Relaxed point defects in K2ZnGeO4 (Pca21)

Each is one defect in a periodic cell, named by the atoms that it adds and removes. Nearby atoms may have rearranged, and its site needn't be the most stable one. Unless it was free, the lattice is the bulk crystal's, which may come from another functional.

Zn in place of one K atom (Ge16K31O64Zn17, charge +1), relaxed in r2SCAN:
128
Lattice="0 -11.0268 0 -11.0653 0 0 0 0 -15.8956" pbc="T T T"
K -5.282 -5.503 -15.862
Zn -0.358 -0.09 -15.874
K -5.371 -0.034 -15.877
Zn -2.622 -8.526 -15.814
Zn -8.085 -7.967 -15.802
K -10.755 -5.48 -15.842
Zn -2.62 -2.945 -15.839
Zn -8.176 -2.545 -15.79
O -0.914 -7.745 -15.304
O -0.842 -1.981 -15.29
O -6.412 -3.228 -15.227
O -6.424 -8.773 -15.147
O -9.26 -7.813 -14.293
O -3.692 -8.839 -14.244
O -3.682 -3.13 -14.239
O -9.27 -2.541 -14.193
O -0.011 -10.142 -14.026
Ge -10.932 -8.314 -14.005
K -2.63 -5.865 -13.95
K -8.164 -10.725 -13.94
K -7.983 -5.194 -13.909
Ge -10.996 -2.69 -13.867
Ge -5.353 -8.348 -13.806
Ge -5.393 -2.781 -13.843
K -2.746 -0.386 -13.74
O -0.401 -4.375 -13.559
O -5.524 -6.607 -13.519
O -5.69 -1.066 -13.511
O -0.31 -7.513 -12.475
O -5.794 -3.718 -12.389
O -0.375 -1.771 -12.425
O -5.727 -9.191 -12.287
Zn -10.982 -10.971 -12.046
Zn -10.993 -5.585 -12.018
Zn -5.406 -5.562 -11.876
Zn -5.479 -0.046 -11.86
K -8.123 -7.964 -11.822
K -2.602 -3.172 -11.754
K -8.118 -2.481 -11.793
K -2.713 -8.507 -11.712
O -9.161 -5.157 -11.469
O -9.218 -10.489 -11.407
O -3.592 -5.95 -11.288
O -3.728 -0.669 -11.258
O -1.177 -10.438 -10.66
O -1.012 -5.057 -10.479
O -6.719 -0.574 -10.46
O -6.628 -6.062 -10.447
Ge -8.224 -10.804 -9.959
Ge -8.188 -5.335 -9.989
Ge -2.596 -0.245 -9.969
K -10.832 -8.299 -9.886
Ge -2.545 -5.732 -9.879
K -10.798 -2.775 -9.943
K -5.318 -2.775 -9.881
K -5.323 -8.266 -9.805
O -7.824 -3.739 -9.302
O -7.76 -9.255 -9.23
O -2.052 -1.745 -9.196
O -2.14 -7.289 -9.138
O -3.34 -10.182 -8.782
O -8.955 -6.382 -8.787
O -9 -0.847 -8.779
O -3.245 -4.65 -8.658
K -5.744 -10.954 -7.978
Zn -8.44 -8.041 -7.869
K -5.72 -5.472 -7.923
K -0.181 -5.512 -7.909
Zn -8.446 -2.525 -7.913
Zn -2.836 -8.545 -7.838
Zn -2.836 -2.906 -7.85
K -0.279 -0.116 -7.804
O -4.583 -2.194 -7.284
O -10.097 -8.867 -7.21
O -4.547 -7.811 -7.199
O -10.17 -3.192 -7.231
O -7.278 -7.615 -6.376
O -7.293 -2.378 -6.36
O -1.749 -8.881 -6.263
O -1.785 -2.961 -6.211
K -8.449 -10.761 -5.989
K -2.897 -5.808 -5.998
K -8.504 -5.161 -5.977
Ge -0.082 -8.397 -5.86
Ge -5.666 -8.178 -5.874
Ge -5.597 -2.68 -5.909
K -3.098 -0.289 -5.871
Ge -0.067 -2.765 -5.802
O -10.932 -6.661 -5.576
O -5.665 -9.92 -5.508
O -5.241 -4.383 -5.547
O -10.677 -1.115 -5.295
O -5.223 -7.324 -4.382
O -10.749 -3.791 -4.408
O -5.246 -1.739 -4.435
O -10.722 -9.229 -4.339
Zn -5.796 -10.972 -3.862
K -8.402 -7.916 -3.92
Zn -0.079 -5.631 -3.932
Zn -5.561 -5.455 -3.944
K -8.431 -2.488 -3.929
Zn -0.101 -11.021 -3.783
K -2.882 -8.534 -3.805
K -2.961 -3.097 -3.825
O -1.917 -5.976 -3.397
O -7.402 -5.076 -3.423
O -1.926 -0.495 -3.382
O -7.725 -11.009 -3.318
O -4.449 -10.427 -2.479
O -9.927 -6.062 -2.472
O -4.415 -4.951 -2.437
Ge -8.421 -5.25 -1.987
K -0.192 -2.787 -1.986
K -5.848 -2.745 -1.97
Ge -2.96 -0.239 -1.979
K -0.05 -8.329 -1.872
K -5.754 -8.159 -1.888
Ge -2.884 -5.713 -1.943
Ge -8.567 -10.757 -1.767
O -10.357 -0.129 -1.795
O -8.485 -9.025 -1.466
O -8.816 -3.621 -1.38
O -3.422 -1.781 -1.261
O -3.317 -7.281 -1.221
O -2.09 -4.634 -0.766
O -2.073 -10.314 -0.705
O -7.705 -6.191 -0.665
O -7.836 -0.732 -0.522

Zn in place of one Ge atom (Ge15K32O64Zn17, charge -2), relaxed in r2SCAN:
128
Lattice="0 -11.0268 0 -11.0653 0 0 0 0 -15.8956" pbc="T T T"
K -5.332 -11.017 -15.858
Zn -2.669 -8.503 -15.852
Zn -8.272 -8.028 -15.803
K -10.83 -5.499 -15.848
Zn -2.62 -2.999 -15.8
Zn -8.151 -2.526 -15.797
O -0.988 -7.726 -15.183
O -0.912 -2.23 -15.19
O -6.513 -8.757 -15.137
O -6.451 -3.398 -15.126
O -3.75 -8.718 -14.248
O -9.333 -7.637 -14.183
O -3.718 -3.206 -14.215
O -9.259 -2.465 -14.158
K -8.129 -10.764 -14.09
K -2.514 -0.301 -13.984
K -2.622 -5.849 -13.93
K -8.11 -5.183 -13.946
Ge -5.432 -8.318 -13.818
Ge -10.988 -8.179 -13.836
Ge -5.415 -2.84 -13.815
Ge -10.974 -2.722 -13.813
O -0.118 -9.922 -13.553
O -5.683 -6.591 -13.491
O -0.304 -4.423 -13.476
O -5.718 -1.116 -13.504
O -5.771 -9.208 -12.311
O -0.374 -7.331 -12.329
O -5.757 -3.688 -12.282
O -0.306 -1.789 -12.344
Zn -10.949 -10.963 -11.924
Zn -5.428 -5.554 -11.873
Zn -10.989 -5.485 -11.896
Zn -5.424 -0.053 -11.906
K -2.658 -8.607 -11.776
K -8.12 -7.966 -11.828
K -2.601 -3.095 -11.789
K -8.095 -2.419 -11.78
O -9.114 -10.553 -11.379
O -3.603 -6.023 -11.353
O -3.589 -0.514 -11.384
O -9.164 -5.031 -11.349
O -1.083 -10.453 -10.457
O -6.636 -6.086 -10.435
O -1.083 -4.943 -10.411
O -6.584 -0.531 -10.405
Ge -8.122 -10.804 -9.933
K -5.313 -8.285 -9.861
K -10.806 -8.234 -9.883
Ge -2.601 -5.73 -9.925
Ge -8.144 -5.297 -9.927
K -10.798 -2.734 -9.886
K -5.262 -2.736 -9.859
Ge -2.599 -0.212 -9.949
O -7.726 -9.235 -9.207
O -2.155 -7.282 -9.196
O -7.695 -3.727 -9.226
O -2.149 -1.749 -9.178
O -3.41 -10.16 -8.797
O -3.403 -4.655 -8.767
O -8.896 -0.854 -8.755
O -8.897 -6.342 -8.708
K -0.199 -0.006 -7.965
K -5.776 -10.966 -7.852
Zn -2.926 -8.486 -7.875
K -0.221 -5.542 -7.908
K -5.777 -5.428 -7.918
Zn -2.87 -2.993 -7.858
Zn -8.385 -2.531 -7.851
Zn -8.41 -8.038 -7.829
O -10.147 -8.767 -7.275
O -4.62 -7.676 -7.291
O -10.102 -3.279 -7.27
O -4.59 -2.237 -7.281
O -1.811 -8.718 -6.328
O -7.298 -7.83 -6.26
O -1.753 -3.377 -6.332
O -7.287 -2.25 -6.286
K -2.897 -0.321 -5.98
K -8.601 -10.734 -5.892
Ge -0.127 -8.334 -5.897
Ge -5.59 -8.179 -5.875
K -2.967 -5.855 -5.932
K -8.493 -5.186 -5.856
Ge -0.1 -2.843 -5.908
Ge -5.601 -2.67 -5.878
O -5.126 -9.859 -5.581
O -10.925 -6.609 -5.576
O -5.367 -4.401 -5.564
O -0.012 -1.101 -5.645
O -10.832 -9.267 -4.447
O -5.183 -7.249 -4.415
O -10.711 -3.725 -4.436
O -5.114 -1.761 -4.445
Zn -5.653 -10.94 -3.976
Zn -0.088 -5.567 -3.94
Zn -5.632 -5.425 -3.909
Zn -0.103 -0.123 -3.894
K -2.939 -8.643 -3.83
K -2.874 -3.06 -3.828
K -8.525 -8.098 -3.726
K -8.418 -2.296 -3.695
O -7.419 -10.486 -3.603
O -2.012 -0.427 -3.466
O -1.92 -5.97 -3.401
O -7.437 -4.952 -3.366
O -9.961 -6.078 -2.502
O -4.422 -4.89 -2.479
O -10.083 -0.695 -2.51
O -4.471 -10.484 -2.445
Zn -8.418 -10.806 -1.974
K -5.926 -8.362 -1.955
Ge -2.942 -5.734 -1.974
Ge -8.456 -5.295 -1.953
Ge -2.942 -0.221 -1.981
K -0.242 -8.341 -1.94
K -0.229 -2.835 -1.918
K -5.776 -2.631 -1.904
O -3.413 -7.309 -1.301
O -3.312 -1.806 -1.263
O -9.019 -9.139 -1.18
O -8.948 -3.795 -1.16
O -2.169 -10.214 -0.755
O -7.662 -6.336 -0.765
O -2.18 -4.732 -0.721
O -7.593 -0.909 -0.633
K -10.728 -11.008 -0.102
K -5.315 -5.603 -0.003

Zn in place of one Ge atom (Ge15K32O64Zn17, charge -1, atomic moments summing to 0.9 μB), relaxed in r2SCAN:
128
Lattice="0 -11.0268 0 -11.0653 0 0 0 0 -15.8956" pbc="T T T"
K -5.297 -5.565 -15.886
K -5.373 -0.024 -15.858
Zn -2.659 -8.506 -15.843
Zn -8.216 -8.006 -15.797
K -10.822 -5.482 -15.838
Zn -2.618 -2.988 -15.798
Zn -8.17 -2.535 -15.767
O -6.499 -8.773 -15.151
O -0.963 -7.74 -15.203
O -6.44 -3.325 -15.174
O -0.895 -2.232 -15.208
O -3.749 -8.754 -14.252
O -9.316 -7.64 -14.221
O -3.723 -3.18 -14.214
O -9.263 -2.45 -14.144
K -8.142 -10.733 -13.976
K -2.513 -0.306 -13.955
K -2.608 -5.845 -13.928
K -8.083 -5.171 -13.905
Ge -5.425 -8.328 -13.821
Ge -10.97 -8.183 -13.847
Ge -5.42 -2.82 -13.816
Ge -10.982 -2.718 -13.808
O -0.068 -9.929 -13.57
O -5.667 -6.598 -13.512
O -0.299 -4.419 -13.476
O -5.744 -1.106 -13.495
O -0.334 -1.778 -12.354
O -5.795 -9.21 -12.32
O -0.353 -7.334 -12.345
O -5.798 -3.707 -12.32
Zn -10.961 -10.958 -11.917
Zn -5.43 -5.565 -11.881
Zn -10.989 -5.483 -11.892
Zn -5.434 -0.048 -11.893
K -2.658 -8.589 -11.773
K -8.139 -7.963 -11.812
K -2.608 -3.096 -11.773
K -8.105 -2.421 -11.753
O -9.13 -10.556 -11.364
O -3.606 -6.018 -11.355
O -3.609 -0.517 -11.368
O -9.166 -5.037 -11.345
O -1.101 -10.437 -10.469
O -6.639 -6.095 -10.445
O -1.084 -4.953 -10.41
O -6.597 -0.532 -10.399
Ge -8.134 -10.805 -9.922
K -5.315 -8.296 -9.857
K -10.826 -8.223 -9.877
Ge -2.609 -5.724 -9.922
Ge -8.141 -5.299 -9.925
K -10.804 -2.741 -9.886
K -5.265 -2.743 -9.864
Ge -2.604 -0.209 -9.945
O -7.737 -9.235 -9.2
O -2.171 -7.272 -9.176
O -7.686 -3.73 -9.228
O -2.141 -1.745 -9.18
O -3.394 -10.165 -8.769
O -3.412 -4.64 -8.772
O -8.892 -6.33 -8.694
O -8.905 -0.854 -8.741
K -0.212 -0.01 -7.975
K -5.765 -10.97 -7.869
Zn -2.917 -8.488 -7.86
K -5.769 -5.455 -7.929
K -0.224 -5.548 -7.902
Zn -2.866 -2.986 -7.862
Zn -8.388 -2.537 -7.861
Zn -8.433 -8.037 -7.837
O -10.164 -8.774 -7.269
O -4.628 -7.716 -7.266
O -10.094 -3.292 -7.256
O -4.566 -2.213 -7.249
O -1.816 -8.706 -6.291
O -7.32 -7.845 -6.262
O -1.754 -3.37 -6.33
O -7.28 -2.245 -6.305
K -8.578 -10.724 -5.97
K -2.908 -0.306 -5.977
Ge -0.124 -8.334 -5.883
Ge -5.618 -8.195 -5.866
K -2.965 -5.859 -5.937
K -8.487 -5.205 -5.904
Ge -0.101 -2.852 -5.909
Ge -5.603 -2.674 -5.88
O -10.898 -6.614 -5.561
O -5.365 -4.406 -5.578
O -11.051 -1.106 -5.648
O -5.216 -9.892 -5.55
O -10.808 -9.263 -4.427
O -5.214 -7.276 -4.4
O -10.734 -3.716 -4.418
O -5.178 -1.784 -4.407
Zn -5.661 -10.957 -3.955
Zn -0.084 -5.567 -3.936
Zn -5.628 -5.432 -3.928
Zn -0.096 -0.113 -3.944
K -2.936 -8.628 -3.809
K -8.49 -8.041 -3.773
K -2.886 -3.065 -3.839
K -8.418 -2.359 -3.8
O -7.469 -10.514 -3.608
O -1.913 -5.988 -3.395
O -7.437 -4.956 -3.388
O -1.97 -0.435 -3.438
O -10.031 -0.696 -2.555
O -9.956 -6.069 -2.486
O -4.422 -4.907 -2.488
O -4.481 -10.498 -2.444
Zn -8.419 -10.82 -2.011
Ge -2.933 -5.732 -1.971
Ge -8.443 -5.286 -1.964
Ge -2.942 -0.227 -1.975
K -5.867 -8.307 -1.932
K -0.203 -8.329 -1.929
K -0.223 -2.844 -1.919
K -5.791 -2.685 -1.912
O -3.401 -7.302 -1.283
O -3.329 -1.809 -1.269
O -8.889 -9.14 -1.232
O -8.911 -3.766 -1.188
O -2.155 -10.212 -0.77
O -7.635 -6.332 -0.79
O -2.173 -4.715 -0.729
O -7.758 -0.836 -0.579
K -10.723 -11.015 -0.086

Ge in place of one O atom (Ge17K32O63Zn16, charge +2), loosely relaxed in r2SCAN:
128
Lattice="0 -11.0268 0 -11.0653 0 0 0 0 -15.8956" pbc="T T T"
Zn -2.758 -8.368 -15.845
Zn -2.694 -2.914 -15.771
O -0.957 -7.771 -15.273
O -6.352 -3.166 -15.266
O -0.923 -2.285 -15.231
O -6.176 -8.964 -15.02
Zn -7.434 -7.529 -14.948
O -9.326 -8.097 -14.721
O -9.241 -2.188 -14.363
O -3.557 -8.146 -14.094
O -3.71 -2.882 -14.118
K -8.212 -10.722 -14.002
Ge -11.009 -8.264 -13.925
Ge -10.9 -2.662 -13.887
K -2.531 -5.637 -13.802
K -8.286 -4.801 -13.834
Ge -5.449 -2.717 -13.803
K -2.626 -0.292 -13.822
Ge -5.241 -8.299 -13.663
O -6.169 -6.703 -13.591
O -11.063 -4.404 -13.588
O -0.205 -9.952 -13.53
O -5.851 -1.028 -13.418
O -11.007 -7.296 -12.463
O -5.932 -3.729 -12.425
O -0.224 -1.805 -12.38
O -5.511 -9.128 -12.146
Zn -10.954 -10.98 -11.875
Zn -5.564 -5.553 -11.934
Zn -10.892 -5.403 -11.936
K -8.168 -2.287 -11.791
Zn -5.425 -0.031 -11.805
K -2.549 -8.584 -11.703
K -8.129 -7.974 -11.705
K -2.554 -2.971 -11.683
O -3.743 -6.045 -11.452
O -9.111 -10.522 -11.429
O -9.158 -4.792 -11.304
O -3.623 -0.495 -11.214
O -1.139 -5.042 -10.575
O -6.69 -6.082 -10.456
O -1.078 -10.447 -10.434
O -6.63 -0.547 -10.386
Ge -8.161 -10.792 -9.953
Ge -2.687 -5.736 -10.048
K -10.913 -8.164 -9.927
Ge -8.156 -5.229 -9.915
K -10.818 -2.804 -9.86
K -5.282 -2.758 -9.912
Ge -2.569 -0.182 -9.827
K -5.272 -8.22 -9.709
O -2.311 -7.282 -9.269
O -7.733 -9.234 -9.237
O -7.607 -3.776 -9.063
O -2.079 -1.713 -9.077
O -3.4 -4.564 -8.943
O -9.029 -6.324 -8.831
O -8.985 -0.847 -8.823
O -3.267 -10.141 -8.583
Zn -8.521 -8.004 -7.987
K -5.64 -5.399 -7.976
K -0.185 -11.015 -7.927
K -0.338 -5.601 -7.876
Zn -2.801 -3.043 -7.865
Zn -8.379 -2.45 -7.883
K -5.724 -0.012 -7.919
Zn -2.863 -8.392 -7.773
O -10.278 -8.632 -7.365
O -10.049 -3.276 -7.249
O -4.53 -2.362 -7.237
O -4.56 -7.624 -7.103
O -7.395 -7.877 -6.438
O -1.668 -3.572 -6.372
O -7.255 -1.961 -6.384
K -8.429 -5.236 -6.267
K -8.563 -10.633 -6.075
O -1.798 -8.317 -6.139
K -2.957 -0.265 -6.053
Ge -5.739 -8.19 -5.91
Ge -0.045 -8.219 -5.859
Ge -0.074 -2.908 -5.912
Ge -5.681 -2.661 -5.927
K -2.979 -5.79 -5.702
O -5.349 -9.893 -5.569
O -5.878 -4.389 -5.559
O -0.222 -1.168 -5.598
O -10.626 -6.576 -5.361
O -10.609 -9.311 -4.56
O -5.163 -1.809 -4.459
O -10.611 -3.646 -4.375
O -5.622 -7.342 -4.346
K -3.385 -8.677 -4.008
K -8.378 -7.986 -3.999
K -2.686 -2.787 -4.002
Zn -0.145 -0.058 -4.023
Zn -5.723 -0.006 -4.014
Zn -5.653 -5.455 -3.936
K -8.176 -2.619 -3.88
Zn -10.703 -5.492 -3.764
O -7.554 -10.51 -3.547
O -1.994 -10.921 -3.371
O -3.885 -5.007 -3.176
O -1.157 -5.784 -2.605
O -6.928 -4.932 -2.568
O -10.101 -0.447 -2.477
O -4.639 -10.668 -2.418
K -0.914 -8.486 -2.395
Ge -8.432 -0.007 -2.113
Ge -2.809 -5.713 -1.972
Ge -8.574 -5.394 -2.048
K -5.385 -2.824 -2.013
K -5.875 -8.435 -1.853
K -0.147 -2.775 -1.89
Ge -3.01 -0.155 -1.94
O -3.353 -7.36 -1.53
O -2.959 -1.87 -1.499
O -7.624 -1.404 -1.413
O -8.368 -9.76 -0.83
Ge -9.429 -8.215 -0.78
O -8.04 -6.912 -0.836
O -9.045 -4.188 -0.821
O -2.546 -10.228 -0.514
O -2.826 -4.781 -0.462
K -5.433 -5.472 -0.21
K -0.176 -5.405 -0.083
K -0.023 -10.986 -0.048
Zn -8.15 -2.656 -0.038
K -5.599 -0.281 -0.038

Ge in place of one O atom (Ge17K32O63Zn16, charge +4), loosely relaxed in r2SCAN:
128
Lattice="0 -11.0268 0 -11.0653 0 0 0 0 -15.8956" pbc="T T T"
Zn -2.663 -2.915 -15.856
K -0.048 -0.042 -15.88
Ge -9.161 -8.032 -15.819
Zn -8.219 -2.604 -15.848
K -4.771 -5.191 -15.659
O -10.995 -8.011 -15.371
O -5.235 -8.704 -15.255
O -0.886 -2.412 -15.274
O -6.432 -3.149 -15.189
Zn -6.826 -7.459 -15.078
O -9.262 -2.236 -14.259
O -2.756 -8.078 -14.179
O -3.733 -3.074 -14.208
K -8.113 -10.904 -14.028
Ge -10.929 -2.723 -13.857
Ge -0.822 -8.358 -13.833
K -8.154 -4.845 -13.798
Ge -5.436 -2.731 -13.783
K -2.737 -0.496 -13.772
Ge -4.58 -8.19 -13.656
K -2.418 -5.4 -13.662
O -5.631 -6.725 -13.552
O -0.621 -10.033 -13.483
O -10.998 -4.466 -13.55
O -5.706 -1.014 -13.439
O -0.456 -7.275 -12.536
O -5.864 -3.708 -12.363
O -0.374 -1.853 -12.406
O -4.876 -9.221 -12.317
K -8.126 -7.92 -11.92
Zn -10.974 -5.454 -11.884
Zn -11.033 -0.019 -11.882
Zn -5.438 -5.506 -11.807
Zn -5.276 -0.064 -11.811
K -8.168 -2.357 -11.687
O -9.159 -10.571 -11.627
K -2.671 -3.049 -11.611
O -3.644 -6.086 -11.391
O -9.137 -5.353 -11.375
K -2.547 -8.621 -11.24
O -3.591 -0.716 -11.139
O -1.15 -4.951 -10.513
O -6.6 -0.272 -10.461
O -1.047 -10.57 -10.351
O -6.633 -6.125 -10.447
Ge -8.239 -10.709 -10.099
K -10.798 -8.192 -9.916
Ge -2.671 -5.689 -9.942
Ge -8.142 -5.339 -9.91
K -10.898 -2.727 -9.862
K -5.478 -8.399 -9.803
K -5.37 -2.633 -9.773
Ge -2.57 -0.274 -9.763
O -8.072 -9.069 -9.474
O -7.787 -3.695 -9.353
O -2.172 -7.148 -9.083
O -8.941 -0.864 -9
O -3.51 -4.522 -8.913
O -2.092 -1.71 -8.853
O -3.395 -10.098 -8.755
O -8.825 -6.245 -8.563
K -5.783 -5.458 -7.958
Zn -8.442 -2.471 -7.976
K -5.841 -10.98 -7.857
Zn -8.517 -8.044 -7.885
K -0.231 -5.545 -7.931
K -0.075 -0.064 -7.936
Zn -2.947 -8.426 -7.847
Zn -2.912 -3.06 -7.737
O -10.26 -8.754 -7.33
O -4.725 -7.783 -7.312
O -10.139 -3.191 -7.294
O -4.558 -2.224 -7.046
O -7.389 -2.001 -6.434
O -7.427 -8.13 -6.318
O -1.725 -3.628 -6.274
O -1.882 -8.473 -6.239
K -2.913 -0.172 -6.124
K -8.503 -5.142 -6.044
Ge -5.712 -8.276 -5.925
Ge -0.153 -8.293 -5.924
K -3.241 -5.875 -5.917
Ge -0.148 -2.843 -5.942
Ge -5.819 -2.601 -5.857
K -8.618 -10.657 -5.838
O -5.863 -4.351 -5.588
O -0.227 -1.123 -5.589
O -5.272 -9.937 -5.474
O -10.704 -6.625 -5.54
O -10.799 -9.251 -4.487
O -5.339 -7.248 -4.529
Zn -0.398 -5.364 -4.385
O -10.673 -3.668 -4.434
O -5.559 -1.802 -4.287
K -3.149 -8.665 -3.958
K -8.621 -7.816 -3.995
Zn -5.811 -5.456 -4.003
K -3.046 -2.79 -4.023
Zn -0.22 -0.031 -4.001
Zn -5.759 -10.943 -3.887
K -8.362 -2.618 -3.743
O -2.047 -0.163 -3.366
O -7.537 -10.217 -3.264
O -1.742 -6.102 -3.339
O -7.645 -5.361 -3.239
O -4.362 -4.873 -2.839
O -10.09 -0.501 -2.529
O -4.616 -10.457 -2.364
K -5.933 -8.194 -2.155
K -0.6 -8.351 -2.146
Ge -2.976 -5.69 -2.138
Ge -8.545 -10.885 -1.994
K -0.257 -2.772 -2.006
K -5.721 -2.87 -1.907
Ge -3.072 -0.183 -1.942
Ge -8.172 -5.539 -1.578
O -3.437 -7.286 -1.521
O -9.367 -6.936 -1.384
O -3.324 -1.845 -1.401
O -7.719 -1.137 -1.11
O -8.973 -4.081 -1.008
O -2.373 -4.692 -0.802
O -8.933 -9.65 -0.682
O -6.876 -6.154 -0.552
O -2.463 -10.266 -0.543
Zn -3.324 -8.622 -0.24
K -0.057 -5.336 -0.083
K -5.505 -0.262 -0.037

Ge in place of one O atom (Ge17K32O63Zn16, charge -2), loosely relaxed in r2SCAN:
128
Lattice="0 -11.0268 0 -11.0653 0 0 0 0 -15.8956" pbc="T T T"
K -5.271 -0.064 -15.884
Zn -2.756 -8.545 -15.832
K -10.86 -5.501 -15.825
Zn -2.607 -2.974 -15.799
Zn -8.149 -2.488 -15.836
K -10.855 -10.753 -15.739
O -6.372 -8.795 -15.345
O -6.38 -3.187 -15.254
O -1.145 -7.737 -15.207
O -0.928 -2.104 -15.21
O -3.828 -9.023 -14.31
O -9.274 -2.254 -14.265
O -3.685 -3.125 -14.192
K -8.022 -10.651 -13.919
Ge -5.446 -8.384 -13.896
Ge -9.039 -7.498 -13.863
K -2.644 -5.844 -13.893
K -2.703 -0.405 -13.879
Ge -5.39 -2.778 -13.837
Ge -10.977 -2.618 -13.841
Ge -0.149 -8.152 -13.735
K -8.031 -4.744 -13.698
O -5.395 -6.634 -13.59
O -0.301 -4.304 -13.507
O -5.707 -1.072 -13.472
O -0.695 -9.859 -13.361
O -5.834 -3.718 -12.392
O -5.772 -9.211 -12.327
O -0.86 -7.199 -12.332
O -0.228 -1.738 -12.328
Zn -10.91 -5.56 -12.039
Zn -5.428 -5.598 -11.962
Zn -11.042 -10.878 -11.9
K -2.811 -8.726 -11.839
K -2.493 -3.122 -11.773
K -8.199 -2.287 -11.792
Zn -5.449 -0.037 -11.839
O -3.678 -6.066 -11.253
O -3.664 -0.591 -11.257
O -9.206 -10.554 -11.212
K -7.909 -8.135 -11.238
O -9.268 -4.724 -11.216
O -6.63 -5.98 -10.477
O -1.133 -10.453 -10.36
O -1.057 -4.994 -10.448
O -6.659 -0.604 -10.395
K -10.899 -8.196 -10.048
Ge -2.553 -5.778 -9.928
Ge -8.162 -5.24 -9.943
K -10.811 -2.773 -9.878
K -5.27 -2.841 -9.926
Ge -2.618 -0.244 -9.871
Ge -8.172 -10.886 -9.816
K -5.19 -8.227 -9.822
O -2.144 -7.31 -9.119
O -2.117 -1.783 -9.145
O -7.632 -3.813 -9.028
O -7.626 -9.431 -8.941
O -8.915 -6.457 -8.876
O -3.408 -10.215 -8.677
O -3.314 -4.722 -8.705
O -8.967 -0.941 -8.667
K -0.175 -5.602 -7.973
K -5.706 -5.481 -7.967
Zn -2.859 -3.035 -7.877
K -5.73 -0.046 -7.899
K -0.242 -0.018 -7.901
Zn -2.858 -8.54 -7.819
Zn -8.443 -8.046 -7.846
Zn -8.42 -2.578 -7.778
O -10.167 -8.769 -7.263
O -4.598 -2.306 -7.328
O -4.571 -7.74 -7.237
O -10.123 -3.362 -7.186
O -7.311 -7.726 -6.301
O -1.792 -3.181 -6.269
O -7.266 -2.254 -6.259
O -1.788 -8.818 -6.232
K -8.468 -10.69 -6.044
K -2.943 -5.834 -5.978
K -8.488 -5.229 -5.992
K -2.984 -0.374 -5.968
Ge -0.111 -8.344 -5.863
Ge -5.636 -8.181 -5.889
Ge -0.103 -2.821 -5.857
Ge -5.585 -2.736 -5.916
O -5.412 -9.913 -5.588
O -10.958 -6.607 -5.578
O -5.332 -4.458 -5.606
O -10.808 -1.107 -5.561
O -5.075 -1.814 -4.488
O -10.723 -9.225 -4.39
O -5.231 -7.298 -4.404
O -10.845 -3.697 -4.348
Zn -5.64 -0.012 -4.006
Zn -0.147 -5.566 -3.939
Zn -5.674 -5.449 -3.939
K -8.531 -2.377 -3.899
Zn -0.086 -0.052 -3.932
K -2.905 -8.595 -3.764
K -8.406 -7.953 -3.807
K -2.835 -3.126 -3.789
O -7.483 -4.811 -3.562
O -7.506 -10.793 -3.533
O -1.916 -0.547 -3.494
O -1.963 -6.02 -3.404
O -4.445 -10.557 -2.556
O -9.957 -6.023 -2.548
O -4.459 -4.902 -2.514
O -10.031 -0.564 -2.418
Ge -8.402 -5.28 -2.106
Ge -8.462 -10.842 -2.03
K -5.747 -8.385 -1.989
Ge -2.975 -5.725 -1.972
K -5.767 -2.679 -1.998
Ge -2.898 -0.251 -2.048
K -0.166 -8.232 -1.828
K -0.173 -2.811 -1.835
O -8.745 -9.21 -1.463
O -3.46 -7.27 -1.268
O -7.445 -6.525 -1.322
O -3.325 -1.781 -1.263
O -8.814 -3.81 -1.196
O -2.116 -10.122 -0.971
O -2.165 -4.645 -0.819
O -7.664 -0.825 -0.811
Zn -8.155 -7.934 -0.043
K -5.433 -5.586 -0.039
